Relaxed structures: Y2Sc2In2O

In Y2Sc2In2O, a fraction x of the Y atoms was replaced by Lu. Every composition used one cell of 14 atoms with 4 of these sites, and the atoms and the lattice relaxed.

Y3LuSc4In4O2 (Amm2), relaxed in PBEsol (VASP) (doubtful: it relaxed to a cell whose proportions differ from the given one's by over 8%):
{"group": "Amm2", "cell": {"a": 6.193, "b": 6.192, "c": 15.699}, "sites": [["In", "2a", 0, 0, 0.3663], ["In", "2a", 0, 0, 0.6352], ["In", "2b", 0.5, 0, 0.1334], ["In", "2b", 0.5, 0, 0.8662], ["Lu", "2a", 0, 0, 0.8369], ["O", "2a", 0, 0, 0.998], ["O", "2b", 0.5, 0, 0.5], ["Sc", "8f", 0.25, 0.2498, 0.4997], ["Y", "2a", 0, 0, 0.165], ["Y", "2b", 0.5, 0, 0.3354], ["Y", "2b", 0.5, 0, 0.6647]]}

YLuSc2In2O (Cmcm), relaxed in PBEsol (VASP) (doubtful: it relaxed to a cell whose proportions differ from the given one's by over 8%):
{"group": "Cmcm", "cell": {"a": 6.178, "b": 15.636, "c": 6.18}, "sites": [["In", "4c", 0, 0.1143, 0.25], ["In", "4c", 0, 0.3837, 0.25], ["Lu", "4c", 0, 0.0865, 0.75], ["O", "4c", 0, 0.2482, 0.75], ["Sc", "8d", 0.25, 0.25, 0], ["Y", "4c", 0, 0.4153, 0.75]]}

YLu3Sc4In4O2 (Amm2), relaxed in PBEsol (VASP) (doubtful: it relaxed to a cell whose proportions differ from the given one's by over 8%):
{"group": "Amm2", "cell": {"a": 6.165, "b": 6.164, "c": 15.578}, "sites": [["In", "2a", 0, 0, 0.3658], ["In", "2a", 0, 0, 0.6357], ["In", "2b", 0.5, 0, 0.1355], ["In", "2b", 0.5, 0, 0.864], ["Lu", "2a", 0, 0, 0.8362], ["Lu", "2b", 0.5, 0, 0.3357], ["Lu", "2b", 0.5, 0, 0.6643], ["O", "2a", 0, 0, 0.9983], ["O", "2b", 0.5, 0, 0.5], ["Sc", "8f", 0.2501, 0.2499, 0.9997], ["Y", "2a", 0, 0, 0.1656]]}

Lu2Sc2In2O (Fmmm), relaxed in r2SCAN (VASP):
{"group": "Fmmm", "cell": {"a": 6.211, "b": 6.213, "c": 15.704}, "sites": [["In", "8i", 0, 0, 0.3638], ["Lu", "8i", 0, 0, 0.1643], ["O", "4a", 0, 0, 0], ["Sc", "8e", 0.25, 0.25, 0]]}

Lu2Sc2In2O (started in Fmmm), relaxed in PBEsol (VASP) (doubtful: it relaxed to a cell whose proportions differ from the given one's by over 8%):
{"group": "I4/mmm", "cell": {"a": 4.349, "c": 15.519}, "sites": [["In", "4e", 0, 0, 0.364], ["Lu", "4e", 0, 0, 0.1646], ["O", "2a", 0, 0, 0], ["Sc", "4c", 0, 0.5, 0]]}
